Relaxed structures from a DFT study of SiH(NMe2)3 adsorbed on a free monolayer of h-BN

They can include metastable forms and reference structures, such as a clean host or a free molecule. Learned potentials proposed many of the starting structures, and made any amorphous part.

A slab (B25C6H19N28Si), relaxed in r2SCAN+rVV10 with the first atom held:
79
Lattice="12.5026 0 0 -6.2513 10.8276 0 0 0 21" pbc="T T F"
B 0 1.444 5.028
N 1.25 0.723 5.008
N 3.751 0.722 4.998
N 6.251 0.722 5.021
N 8.752 0.723 5.037
N 11.252 0.722 5.034
B 2.501 1.444 5.012
B 5.001 1.444 5.016
B 7.502 1.444 5.032
B 10.002 1.444 5.037
N 0 2.888 5.035
N 2.501 2.888 5.029
N 5.001 2.888 5.027
N 7.502 2.888 5.029
N 10.002 2.888 5.032
B -1.25 3.61 5.027
B 1.25 3.61 5.032
B 3.751 3.61 5.029
B 6.252 3.61 5.024
B 8.752 3.61 5.018
N -1.25 5.054 5.008
N 1.25 5.054 5.029
N 3.751 5.054 5.031
N 6.252 5.054 5.015
N 8.752 5.054 4.989
B -2.5 5.775 4.983
B 0 5.775 5.012
B 2.501 5.775 5.029
B 5.001 5.776 5.02
B 7.502 5.776 4.992
N -2.5 7.219 4.96
N 0 7.219 4.998
N 2.501 7.219 5.026
N 5.001 7.219 5.013
N 7.502 7.22 4.976
B -3.75 7.942 4.964
B -1.251 7.941 4.977
B 1.25 7.941 5.015
B 3.751 7.941 5.023
B 6.251 7.941 4.989
N -3.751 9.385 4.967
N -1.25 9.384 4.978
N 1.25 9.384 5.021
N 3.751 9.384 5.027
N 6.251 9.385 4.985
B -5.001 10.106 4.986
B -2.501 10.106 4.98
B 0 10.106 5.006
B 2.5 10.106 5.031
B 5.001 10.106 5.017
H -3.147 6.729 7.541
H -1.566 10.387 7.561
H 7.332 8.529 7.656
H -5.29 10.294 7.72
H 7.845 5.844 7.827
H -0.542 8.178 7.75
C 8.845 6.061 8.235
H 9.395 5.11 8.264
H 5.892 9.293 8.349
C 6.986 9.365 8.268
C -2.042 10.254 8.539
H -3.003 10.77 8.521
C -0.98 8.106 8.755
N -2.229 8.842 8.819
H -1.146 7.053 8.98
H -1.399 10.75 9.284
N -3.729 6.664 9.546
H -0.233 8.493 9.465
N -4.888 9.333 9.569
Si -3.518 8.338 9.847
H 1.201 0.572 10.015
H 7.025 5.655 10.2
C -5.3 10.413 10.435
C 8.065 5.841 10.505
H 8.557 4.867 10.618
H 6.118 10.393 10.599
H -3.267 8.476 11.309
H -4.809 10.327 11.405
H 8.048 6.324 11.483

A slab (B25C6H19N28Si), relaxed in r2SCAN+rVV10 with the first atom held:
79
Lattice="12.5026 0 0 -6.2513 10.8276 0 0 0 21" pbc="T T F"
B 0 1.444 5.028
N 1.25 0.724 4.984
N 11.251 0.723 5.037
B 2.498 1.444 5.035
N 6.25 9.384 5.024
B -5.003 10.109 5.022
B 5.001 10.108 5.047
N 3.749 0.723 5.066
N 6.25 0.723 5.121
N 8.751 0.723 5.114
B 4.999 1.444 5.097
B 7.5 1.445 5.123
B 10.002 1.445 5.089
N -0.001 2.888 5.069
N 2.499 2.889 5.056
N 5 2.889 5.099
N 7.5 2.889 5.127
N 10.001 2.888 5.112
B -1.251 3.61 5.105
B 1.249 3.609 5.074
B 3.749 3.61 5.086
B 6.25 3.61 5.117
B 8.751 3.61 5.127
N -1.251 5.054 5.128
N 1.249 5.054 5.103
N 3.749 5.054 5.105
N 6.25 5.054 5.116
N 8.751 5.054 5.132
B -2.502 5.776 5.132
B -0.001 5.776 5.123
B 2.499 5.776 5.108
B 5 5.776 5.107
B 7.5 5.776 5.117
N -2.502 7.22 5.128
N -0.001 7.22 5.134
N 2.499 7.22 5.117
N 5 7.22 5.093
N 7.5 7.22 5.096
B -3.752 7.943 5.099
B -1.252 7.942 5.13
B 1.249 7.942 5.127
B 3.75 7.942 5.1
B 6.25 7.942 5.069
N -3.753 9.386 5.068
N -1.252 9.386 5.121
N 1.249 9.385 5.128
N 3.75 9.386 5.09
B -2.503 10.108 5.086
B -0.002 10.107 5.125
B 2.5 10.107 5.111
H 0.177 0.058 7.402
H 3.664 2.275 7.669
H 1.824 3.788 7.76
H 7.126 8.732 7.807
H 10.516 0.275 8.117
H 3.55 0.682 8.435
H -3.784 8.288 8.439
C 3.279 1.731 8.542
H 0.345 3.346 8.632
C 1.431 3.268 8.643
Si 0.738 0.561 8.676
N 1.841 1.877 8.65
C -4.764 8.708 8.71
H 9.856 1.654 9.01
C 10.501 0.767 9.091
N -4.627 10.039 9.26
H 3.792 2.135 9.427
H 7.269 8.015 9.422
N 11.842 1.138 9.489
H 1.808 3.802 9.527
H 10.03 0.083 9.811
H -2.834 9.697 10.321
C -3.855 10.072 10.482
C -0.611 1.802 10.772
H -1.204 2.727 10.765
H 2.474 0.267 10.856
H 0.417 2.068 11.023
H -4.31 9.456 11.27
H 11.498 1.167 11.578
